Relaxed structures: In0.1875Ga0.8125As/In0.1875Al0.3125Ga0.5As on GaAs(110)

Each layer is strained to the substrate's lattice, and an alloy is one quasirandom cell.

A superlattice of the two layers (Al10As64Ga42In12), relaxed in r2SCAN:
128
Lattice="7.9917 0 0 0 11.302 0 0 0 32.7373" pbc="T T T"
In 0.024 0.046 1.041
As 1.998 4.01 1.045
As 5.995 4.043 1.021
In 0.017 5.637 1.048
In 3.981 5.637 1.027
As 2.086 9.788 1.018
Ga 3.976 0.017 1.057
As 5.909 9.875 1.164
As 3.985 1.386 3.116
Ga 5.973 2.808 3.129
Ga 2.01 8.51 3.123
As 0.003 1.467 3.207
Ga 2.014 2.812 3.163
As 3.995 7.108 3.175
As 7.989 7.132 3.173
Ga 5.979 8.512 3.183
Ga 3.993 0.011 5.137
Ga 7.99 0.012 5.138
As 2.009 4.267 5.143
As 5.977 4.256 5.125
Ga 3.995 5.672 5.132
Ga 7.987 5.671 5.132
As 1.996 9.924 5.126
As 5.991 9.927 5.169
As 7.99 1.462 7.075
Ga 2.014 2.813 7.131
Ga 5.97 2.811 7.123
As 3.994 7.109 7.087
As 7.988 7.136 7.087
Ga 2.01 8.509 7.127
As 3.991 1.377 7.164
Ga 5.977 8.51 7.155
In 7.989 0.02 9.231
As 1.994 4.056 9.228
As 5.99 4.055 9.223
In 7.988 5.667 9.224
As 2.08 9.796 9.222
As 5.904 9.8 9.237
Ga 3.991 11.295 9.219
In 3.992 5.671 9.252
As 3.991 1.374 11.274
Ga 2.01 2.802 11.316
Ga 5.973 2.802 11.315
Ga 2.007 8.522 11.325
Ga 5.977 8.522 11.328
As 7.988 1.448 11.395
As 3.993 7.124 11.412
As 7.988 7.143 11.358
Ga 3.991 0.023 13.308
As 2.008 4.26 13.297
As 5.976 4.26 13.299
Ga 7.989 5.668 13.303
As 2.002 9.927 13.334
As 5.984 9.931 13.325
Ga 7.99 0.024 13.356
Ga 3.992 5.668 13.355
As 7.986 7.14 15.246
As 3.991 1.394 15.333
As 7.989 1.512 15.278
Ga 2.03 2.852 15.307
Ga 5.955 2.852 15.311
Ga 2.026 8.483 15.318
Ga 5.956 8.484 15.296
As 3.993 7.034 15.368
In 7.989 0.013 17.39
As 2.081 4.175 17.369
As 5.903 4.157 17.387
Ga 3.996 5.656 17.404
In 7.983 5.686 17.39
As 2.087 9.794 17.39
As 5.898 9.795 17.353
Al 3.992 11.297 17.37
As 3.995 1.393 19.406
Ga 2.039 2.841 19.417
Al 5.965 2.838 19.448
As 3.997 7.037 19.448
Al 5.962 8.485 19.412
As 0.011 1.51 19.505
As 7.991 7.145 19.535
Al 2.031 8.482 19.46
As 5.993 10.001 21.323
Al 0.028 0.047 21.444
Ga 3.982 0.043 21.441
As 2.018 4.217 21.439
As 5.983 4.245 21.465
Ga 0.019 5.629 21.453
Ga 3.986 5.633 21.452
As 2.016 9.908 21.466
As 0.001 1.483 23.412
As 0.096 7.054 23.413
In 5.968 8.509 23.446
As 4 1.374 23.499
Ga 2.034 2.827 23.471
Ga 5.963 2.835 23.478
As 3.917 6.951 23.492
Ga 2.041 8.479 23.471
Ga 3.982 5.619 25.549
In 0.026 0.038 25.565
Al 3.978 0.017 25.572
As 2.083 4.126 25.556
As 5.905 4.143 25.553
In 0.009 5.652 25.581
As 2.094 9.784 25.552
As 5.903 9.87 25.647
As 3.988 1.4 27.615
Ga 2.038 2.843 27.63
Al 5.96 2.843 27.632
As 3.996 7.017 27.581
Al 2.032 8.469 27.625
Al 5.96 8.47 27.63
As 0.011 1.524 27.685
As 0 7.13 27.718
As 5.995 9.988 29.535
Al 0.023 0.033 29.598
Ga 3.981 0.029 29.641
Ga 3.987 5.634 29.597
As 2.007 9.906 29.624
As 2.017 4.219 29.651
As 5.983 4.24 29.66
Ga 0.017 5.63 29.652
As 0.001 1.431 31.582
As 0.095 7.05 31.623
As 3.913 7.027 31.573
Ga 2.02 8.508 31.648
As 3.999 1.358 31.702
Ga 2.017 2.788 31.664
Ga 5.98 2.794 31.66
In 5.987 8.533 31.679
